Relaxed structures from a DFT study of CH4 adsorbed on Si(111), with one CH3 on each top Si atom

They can include metastable forms and reference structures, such as a clean host or a free molecule. Learned potentials proposed many of the starting structures, and made any amorphous part.

A slab (C10H40Si54), relaxed in r2SCAN+rVV10 with the first 27 atoms held:
104
Lattice="11.531 0 0 -5.7655 9.9862 0 0 0 28" pbc="T T F"
H 1.919 1.111 5
H 5.762 1.111 5
H 9.606 1.111 5
H -0.003 4.44 5
H 3.841 4.44 5
H 7.684 4.44 5
H -1.925 7.769 5
H 1.919 7.769 5
H 5.762 7.769 5
Si 1.922 1.11 6.495
Si 5.766 1.11 6.495
Si 9.609 1.11 6.495
Si 0 4.438 6.495
Si 3.844 4.438 6.495
Si 7.687 4.438 6.495
Si -1.922 7.767 6.495
Si 1.922 7.767 6.495
Si 5.766 7.767 6.495
Si 0 0 7.28
Si 3.844 0 7.28
Si 7.687 0 7.28
Si -1.922 3.329 7.28
Si 1.922 3.329 7.28
Si 5.766 3.329 7.28
Si -3.844 6.657 7.28
Si 0 6.657 7.28
Si 3.844 6.657 7.28
Si 0 0 9.629
Si 3.843 0 9.629
Si 7.687 0 9.629
Si -1.922 3.329 9.629
Si 1.921 3.329 9.629
Si 5.765 3.329 9.629
Si -3.844 6.658 9.629
Si -0.001 6.658 9.629
Si 3.843 6.658 9.629
Si 0 2.219 10.414
Si 3.844 2.219 10.414
Si 7.687 2.219 10.414
Si -1.922 5.548 10.414
Si 1.922 5.548 10.413
Si 5.765 5.548 10.414
Si -3.844 8.877 10.415
Si 0 8.877 10.414
Si 3.844 8.877 10.414
Si -0.001 2.218 12.764
Si 3.843 2.218 12.764
Si 7.687 2.218 12.764
Si -1.923 5.547 12.764
Si 1.921 5.547 12.762
Si 5.765 5.547 12.764
Si -3.844 8.876 12.766
Si -0.001 8.876 12.764
Si 3.843 8.876 12.764
Si 1.922 1.109 13.556
Si 5.765 1.109 13.555
Si 9.609 1.109 13.555
Si 0 4.437 13.553
Si 3.843 4.437 13.554
Si 7.687 4.437 13.555
Si -1.921 7.766 13.556
Si 1.922 7.766 13.553
Si 5.765 7.766 13.556
C 1.923 1.113 15.462
C 5.767 1.11 15.461
C 9.611 1.11 15.461
C 0.004 4.439 15.458
C 3.842 4.442 15.46
C 7.688 4.439 15.461
C -1.918 7.766 15.462
C 1.922 7.764 15.459
C 5.765 7.767 15.462
H 0.611 3.619 15.847
H 0.416 5.372 15.847
H 4.25 5.378 15.847
H 0.908 7.652 15.848
H 2.53 0.294 15.854
H 6.374 0.292 15.852
H 10.218 0.291 15.851
H 0.911 0.998 15.854
H 4.755 0.995 15.853
H 8.599 0.994 15.853
H 2.33 2.048 15.851
H 6.173 2.046 15.85
H 10.018 2.045 15.85
H 4.445 3.623 15.855
H 8.295 3.62 15.852
H -1.007 4.327 15.854
H 2.829 4.332 15.851
H 6.676 4.324 15.853
H 8.095 5.374 15.851
H -1.312 6.947 15.852
H 2.523 6.942 15.85
H 6.371 6.947 15.853
H -2.93 7.652 15.854
H 4.752 7.652 15.853
H -1.511 8.701 15.851
H 2.331 8.697 15.853
H 6.172 8.701 15.852
H 2.88 5.556 18.34
H 1.332 6.426 18.326
H 1.353 4.65 18.356
C 1.855 5.55 18.704
H 1.856 5.568 19.792

A slab (C10H40Si54), relaxed in r2SCAN+rVV10 with the first 27 atoms held:
104
Lattice="11.531 0 0 -5.7655 9.9862 0 0 0 28" pbc="T T F"
H 1.919 1.111 5
H 5.762 1.111 5
H 9.606 1.111 5
H -0.003 4.44 5
H 3.841 4.44 5
H 7.684 4.44 5
H -1.925 7.769 5
H 1.919 7.769 5
H 5.762 7.769 5
Si 1.922 1.11 6.495
Si 5.766 1.11 6.495
Si 9.609 1.11 6.495
Si 0 4.438 6.495
Si 3.844 4.438 6.495
Si 7.687 4.438 6.495
Si -1.922 7.767 6.495
Si 1.922 7.767 6.495
Si 5.766 7.767 6.495
Si 0 0 7.28
Si 3.844 0 7.28
Si 7.687 0 7.28
Si -1.922 3.329 7.28
Si 1.922 3.329 7.28
Si 5.766 3.329 7.28
Si -3.844 6.657 7.28
Si 0 6.657 7.28
Si 3.844 6.657 7.28
Si -0.001 0 9.629
Si 3.843 0.001 9.629
Si 7.686 0 9.629
Si -1.922 3.329 9.629
Si 1.921 3.329 9.629
Si 5.765 3.329 9.628
Si -3.844 6.658 9.628
Si 0 6.658 9.629
Si 3.843 6.658 9.628
Si 0 2.219 10.414
Si 3.844 2.219 10.414
Si 7.687 2.219 10.413
Si -1.921 5.548 10.413
Si 1.922 5.548 10.414
Si 5.766 5.548 10.413
Si -3.844 8.877 10.414
Si 0 8.877 10.415
Si 3.843 8.877 10.414
Si 0 2.219 12.764
Si 3.843 2.218 12.764
Si 7.687 2.218 12.763
Si -1.922 5.547 12.763
Si 1.921 5.547 12.764
Si 5.765 5.547 12.762
Si -3.844 8.876 12.764
Si -0.001 8.876 12.765
Si 3.843 8.876 12.764
Si 1.922 1.109 13.555
Si 5.766 1.109 13.555
Si 9.609 1.109 13.554
Si 0 4.437 13.554
Si 3.844 4.438 13.553
Si 7.688 4.437 13.551
Si -1.923 7.766 13.555
Si 1.922 7.766 13.555
Si 5.765 7.766 13.553
C 1.924 1.11 15.461
C 5.767 1.113 15.462
C 9.611 1.11 15.46
C 0.002 4.44 15.461
C 3.848 4.447 15.46
C 7.688 4.437 15.456
C -1.924 7.765 15.462
C 1.923 7.769 15.461
C 5.77 7.763 15.459
H 2.331 2.046 15.849
H 10.019 2.044 15.85
H 8.295 3.618 15.848
H 6.676 4.321 15.847
H 0.409 5.375 15.849
H 4.248 5.39 15.838
H 8.092 5.372 15.849
H 6.373 6.939 15.843
H 2.331 8.704 15.85
H 2.531 0.292 15.851
H 6.373 0.294 15.854
H 10.217 0.29 15.85
H 0.912 0.995 15.853
H 4.754 0.998 15.853
H 8.599 0.996 15.852
H 6.173 2.048 15.85
H 0.608 3.621 15.852
H 4.465 3.638 15.856
H -1.01 4.325 15.852
H 2.839 4.326 15.855
H -1.317 6.946 15.853
H 2.53 6.95 15.853
H -2.937 7.647 15.851
H 0.911 7.655 15.853
H 4.76 7.652 15.855
H -1.52 8.7 15.853
H 6.184 8.694 15.851
H 5.534 5.495 18.074
H 7.034 6.412 18.327
H 7.006 4.66 18.615
C 6.43 5.581 18.686
H 6.147 5.757 19.721

A slab (C10H40Si54), relaxed in r2SCAN+rVV10 with the first 27 atoms held:
104
Lattice="11.531 0 0 -5.7655 9.9862 0 0 0 28" pbc="T T F"
H 1.919 1.111 5
H 5.762 1.111 5
H 9.606 1.111 5
H -0.003 4.44 5
H 3.841 4.44 5
H 7.684 4.44 5
H -1.925 7.769 5
H 1.919 7.769 5
H 5.762 7.769 5
Si 1.922 1.11 6.495
Si 5.766 1.11 6.495
Si 9.609 1.11 6.495
Si 0 4.438 6.495
Si 3.844 4.438 6.495
Si 7.687 4.438 6.495
Si -1.922 7.767 6.495
Si 1.922 7.767 6.495
Si 5.766 7.767 6.495
Si 0 0 7.28
Si 3.844 0 7.28
Si 7.687 0 7.28
Si -1.922 3.329 7.28
Si 1.922 3.329 7.28
Si 5.766 3.329 7.28
Si -3.844 6.657 7.28
Si 0 6.657 7.28
Si 3.844 6.657 7.28
Si 0 0 9.628
Si 3.844 0 9.629
Si 7.687 0 9.629
Si -1.923 3.329 9.629
Si 1.922 3.329 9.629
Si 5.765 3.329 9.629
Si -3.844 6.658 9.629
Si 0 6.658 9.629
Si 3.843 6.658 9.629
Si 0 2.219 10.413
Si 3.844 2.219 10.415
Si 7.687 2.219 10.414
Si -1.922 5.548 10.415
Si 1.922 5.548 10.415
Si 5.766 5.548 10.414
Si -3.843 8.877 10.414
Si 0 8.877 10.415
Si 3.844 8.877 10.413
Si 0 2.219 12.763
Si 3.843 2.218 12.765
Si 7.686 2.219 12.764
Si -1.922 5.547 12.765
Si 1.922 5.548 12.765
Si 5.765 5.547 12.763
Si -3.844 8.876 12.763
Si 0 8.876 12.765
Si 3.843 8.876 12.763
Si 1.922 1.108 13.554
Si 5.766 1.109 13.555
Si 9.609 1.109 13.553
Si 0 4.437 13.555
Si 3.844 4.437 13.555
Si 7.688 4.437 13.555
Si -1.922 7.766 13.555
Si 1.923 7.767 13.556
Si 5.766 7.766 13.552
C 1.917 1.109 15.461
C 5.767 1.11 15.461
C 9.615 1.107 15.458
C 0.002 4.439 15.461
C 3.846 4.439 15.462
C 7.69 4.439 15.461
C -1.921 7.769 15.462
C 1.927 7.77 15.462
C 5.769 7.769 15.458
H 10.223 0.287 15.843
H 0.901 0.996 15.845
H 6.378 6.952 15.849
H 2.337 8.705 15.849
H 6.174 8.705 15.846
H 2.518 0.287 15.855
H 6.373 0.291 15.852
H 4.755 0.996 15.853
H 8.604 0.989 15.853
H 2.323 2.042 15.853
H 6.174 2.045 15.851
H 10.023 2.04 15.851
H 0.609 3.62 15.852
H 4.452 3.62 15.852
H 8.295 3.618 15.851
H -1.01 4.323 15.853
H 2.834 4.325 15.853
H 6.677 4.325 15.853
H 0.408 5.374 15.85
H 4.253 5.374 15.851
H 8.098 5.373 15.85
H -1.314 6.951 15.853
H 2.533 6.95 15.853
H -2.933 7.655 15.853
H 0.916 7.657 15.856
H 4.758 7.654 15.853
H -1.514 8.704 15.85
H 0.109 0.271 18.253
H 4.357 9.335 18.298
H 5.903 8.517 18.612
C 5.345 9.442 18.743
H 5.243 9.662 19.803

A slab (C10H40Si54), relaxed in r2SCAN+rVV10 with the first 27 atoms held:
104
Lattice="11.531 0 0 -5.7655 9.9862 0 0 0 28" pbc="T T F"
H 1.919 1.111 5
H 5.762 1.111 5
H 9.606 1.111 5
H -0.003 4.44 5
H 3.841 4.44 5
H 7.684 4.44 5
H -1.925 7.769 5
H 1.919 7.769 5
H 5.762 7.769 5
Si 1.922 1.11 6.495
Si 5.766 1.11 6.495
Si 9.609 1.11 6.495
Si 0 4.438 6.495
Si 3.844 4.438 6.495
Si 7.687 4.438 6.495
Si -1.922 7.767 6.495
Si 1.922 7.767 6.495
Si 5.766 7.767 6.495
Si 0 0 7.28
Si 3.844 0 7.28
Si 7.687 0 7.28
Si -1.922 3.329 7.28
Si 1.922 3.329 7.28
Si 5.766 3.329 7.28
Si -3.844 6.657 7.28
Si 0 6.657 7.28
Si 3.844 6.657 7.28
Si 0 0.001 9.629
Si 3.843 0.001 9.629
Si 7.687 0.001 9.629
Si -1.922 3.329 9.629
Si 1.922 3.329 9.629
Si 5.765 3.329 9.629
Si -3.844 6.658 9.629
Si -0.001 6.658 9.629
Si 3.843 6.658 9.629
Si 0 2.22 10.414
Si 3.844 2.219 10.415
Si 7.687 2.219 10.414
Si -1.922 5.548 10.415
Si 1.922 5.548 10.414
Si 5.765 5.548 10.415
Si -3.844 8.877 10.415
Si 0 8.877 10.414
Si 3.844 8.877 10.413
Si 0.001 2.219 12.764
Si 3.844 2.218 12.766
Si 7.687 2.219 12.764
Si -1.922 5.547 12.764
Si 1.922 5.547 12.764
Si 5.765 5.548 12.765
Si -3.844 8.876 12.765
Si 0 8.876 12.764
Si 3.843 8.876 12.762
Si 1.922 1.109 13.556
Si 5.767 1.108 13.557
Si 9.61 1.109 13.552
Si 0 4.438 13.555
Si 3.844 4.438 13.557
Si 7.688 4.438 13.555
Si -1.921 7.766 13.555
Si 1.922 7.766 13.553
Si 5.765 7.767 13.555
C 1.923 1.109 15.462
C 5.771 1.109 15.464
C 9.611 1.109 15.458
C 0.002 4.44 15.462
C 3.844 4.44 15.463
C 7.689 4.439 15.462
C -1.921 7.768 15.462
C 1.924 7.771 15.459
C 5.758 7.768 15.461
H 10.215 0.288 15.847
H 8.597 0.992 15.847
H 10.017 2.043 15.85
H 4.742 7.654 15.843
H 2.336 8.704 15.846
H 2.529 0.291 15.853
H 6.38 0.291 15.854
H 0.91 0.994 15.853
H 4.759 0.992 15.857
H 2.329 2.044 15.852
H 6.176 2.044 15.853
H 0.608 3.621 15.853
H 4.451 3.622 15.855
H 8.296 3.621 15.853
H -1.01 4.326 15.853
H 2.831 4.324 15.854
H 6.676 4.323 15.853
H 0.41 5.375 15.85
H 4.249 5.376 15.853
H 8.094 5.375 15.851
H -1.315 6.949 15.853
H 6.361 6.949 15.857
H 2.528 6.952 15.854
H -2.933 7.654 15.853
H 0.912 7.662 15.852
H -1.514 8.703 15.851
H 6.16 8.704 15.855
H 3.352 9.88 18.225
H 3.955 8.21 18.276
H 2.24 8.545 18.591
C 3.254 8.916 18.719
H 3.472 9.027 19.779
